Relaxed crystal structures

PdBe2 (I4/mmm), relaxed in r2SCAN:
{"group": "I4/mmm", "cell": {"a": 2.818, "c": 7.812}, "sites": [["Pd", "2a", 0, 0, 0], ["Be", "4e", 0, 0, 0.3249]]}

RuPdBe2 (Fm-3m), relaxed in r2SCAN:
{"group": "Fm-3m", "cell": {"a": 5.582}, "sites": [["Pd", "4a", 0, 0, 0], ["Ru", "4b", 0.5, 0.5, 0.5], ["Be", "8c", 0.25, 0.25, 0.25]]}

Li2PdSi (F-43m), relaxed in PBE:
{"group": "F-43m", "cell": {"a": 5.941}, "sites": [["Pd", "4a", 0, 0, 0], ["Si", "4c", 0.25, 0.25, 0.25], ["Li", "4b", 0.5, 0.5, 0.5], ["Li", "4d", 0.75, 0.75, 0.75]]}

Li2PdBe (F-43m), relaxed in r2SCAN:
{"group": "F-43m", "cell": {"a": 5.774}, "sites": [["Pd", "4a", 0, 0, 0], ["Be", "4c", 0.25, 0.25, 0.25], ["Li", "4b", 0.5, 0.5, 0.5], ["Li", "4d", 0.75, 0.75, 0.75]]}

LiPdBe2 (Fm-3m), relaxed in r2SCAN:
{"group": "Fm-3m", "cell": {"a": 5.555}, "sites": [["Pd", "4a", 0, 0, 0], ["Li", "4b", 0.5, 0.5, 0.5], ["Be", "8c", 0.25, 0.25, 0.25]]}

PdCuBe2 (Fm-3m), relaxed in PBE:
{"group": "Fm-3m", "cell": {"a": 5.545}, "sites": [["Pd", "4a", 0, 0, 0], ["Cu", "4b", 0.5, 0.5, 0.5], ["Be", "8c", 0.25, 0.25, 0.25]]}

RhPdBe2 (Fm-3m), relaxed in r2SCAN:
{"group": "Fm-3m", "cell": {"a": 5.572}, "sites": [["Pd", "4a", 0, 0, 0], ["Rh", "4b", 0.5, 0.5, 0.5], ["Be", "8c", 0.25, 0.25, 0.25]]}

LiPdAlSi (F-43m), relaxed in PBE:
{"group": "F-43m", "cell": {"a": 6.066}, "sites": [["Pd", "4a", 0, 0, 0], ["Li", "4b", 0.5, 0.5, 0.5], ["Al", "4c", 0.25, 0.25, 0.25], ["Si", "4d", 0.75, 0.75, 0.75]]}

LiPdBeAl (F-43m), relaxed in PBE:
{"group": "F-43m", "cell": {"a": 5.873}, "sites": [["Pd", "4a", 0, 0, 0], ["Li", "4b", 0.5, 0.5, 0.5], ["Al", "4c", 0.25, 0.25, 0.25], ["Be", "4d", 0.75, 0.75, 0.75]]}

PdBe3 (Pm-3m), relaxed in r2SCAN:
{"group": "Pm-3m", "cell": {"a": 3.41}, "sites": [["Pd", "1a", 0, 0, 0], ["Be", "3c", 0, 0.5, 0.5]]}

PdBe3 (I4/mmm), relaxed in r2SCAN:
{"group": "I4/mmm", "cell": {"a": 3.314, "c": 7.203}, "sites": [["Pd", "2a", 0, 0, 0], ["Be", "2b", 0, 0, 0.5], ["Be", "4d", 0, 0.5, 0.25]]}
